Relaxed structures: K3TeO4F

In K3TeO4F, every Te atom was replaced by Se or W. Each began in the structure of K3TeO4F, and the atoms and the lattice relaxed within its symmetry.

K3TeO4F (P-43m), relaxed in HSE06 (VASP):
{"group": "P-43m", "cell": {"a": 5.707}, "sites": [["F", "1b", 0.5, 0.5, 0.5], ["K", "3c", 0, 0.5, 0.5], ["O", "4e", 0.1831, 0.1831, 0.1831], ["Te", "1a", 0, 0, 0]]}

K3TeO4F (P-43m), relaxed in PBEsol (Quantum ESPRESSO):
{"group": "P-43m", "cell": {"a": 5.654}, "sites": [["F", "1b", 0.5, 0.5, 0.5], ["K", "3c", 0, 0.5, 0.5], ["O", "4e", 0.1879, 0.1879, 0.1879], ["Te", "1a", 0, 0, 0]]}

K3TeO4F (P-43m), relaxed in r2SCAN (VASP):
{"group": "P-43m", "cell": {"a": 5.661}, "sites": [["F", "1b", 0.5, 0.5, 0.5], ["K", "3c", 0, 0.5, 0.5], ["O", "4e", 0.1859, 0.1859, 0.1859], ["Te", "1a", 0, 0, 0]]}

K3SeO4F (P-43m), relaxed in PBEsol (Quantum ESPRESSO) (doubtful: two programs disagree under PBEsol):
{"group": "P-43m", "cell": {"a": 5.499}, "sites": [["F", "1b", 0.5, 0.5, 0.5], ["K", "3c", 0, 0.5, 0.5], ["O", "4e", 0.1738, 0.1738, 0.1738], ["Se", "1a", 0, 0, 0]]}

K3SeO4F (P-43m), relaxed in r2SCAN (VASP) (doubtful: two programs disagree under PBEsol):
{"group": "P-43m", "cell": {"a": 5.521}, "sites": [["F", "1b", 0.5, 0.5, 0.5], ["K", "3c", 0, 0.5, 0.5], ["O", "4e", 0.1731, 0.1731, 0.1731], ["Se", "1a", 0, 0, 0]]}

K3WO4F (P-43m), relaxed in PBEsol (Quantum ESPRESSO) (doubtful: two programs disagree under PBEsol):
{"group": "P-43m", "cell": {"a": 5.616}, "sites": [["F", "1b", 0.5, 0.5, 0.5], ["K", "3c", 0, 0.5, 0.5], ["O", "4e", 0.183, 0.183, 0.183], ["W", "1a", 0, 0, 0]]}

K3WO4F (P-43m), relaxed in r2SCAN (VASP) (doubtful: two programs disagree under PBEsol):
{"group": "P-43m", "cell": {"a": 5.644}, "sites": [["F", "1b", 0.5, 0.5, 0.5], ["K", "3c", 0, 0.5, 0.5], ["O", "4e", 0.183, 0.183, 0.183], ["W", "1a", 0, 0, 0]]}

K3SeO4F (P-43m), held on the lattice of K3TeO4F, relaxed in HSE06 (VASP):
{"group": "P-43m", "cell": {"a": 5.704}, "sites": [["F", "1b", 0.5, 0.5, 0.5], ["K", "3c", 0, 0.5, 0.5], ["O", "4e", 0.1669, 0.1669, 0.1669], ["Se", "1a", 0, 0, 0]]}

K3SeO4F (P-43m), held on the lattice of K3TeO4F, relaxed in PBEsol (Quantum ESPRESSO):
{"group": "P-43m", "cell": {"a": 5.654}, "sites": [["F", "1b", 0.5, 0.5, 0.5], ["K", "3c", 0, 0.5, 0.5], ["O", "4e", 0.1696, 0.1696, 0.1696], ["Se", "1a", 0, 0, 0]]}

K3SeO4F (P-43m), held on the lattice of K3TeO4F, relaxed in r2SCAN (VASP):
{"group": "P-43m", "cell": {"a": 5.661}, "sites": [["F", "1b", 0.5, 0.5, 0.5], ["K", "3c", 0, 0.5, 0.5], ["O", "4e", 0.1694, 0.1694, 0.1694], ["Se", "1a", 0, 0, 0]]}
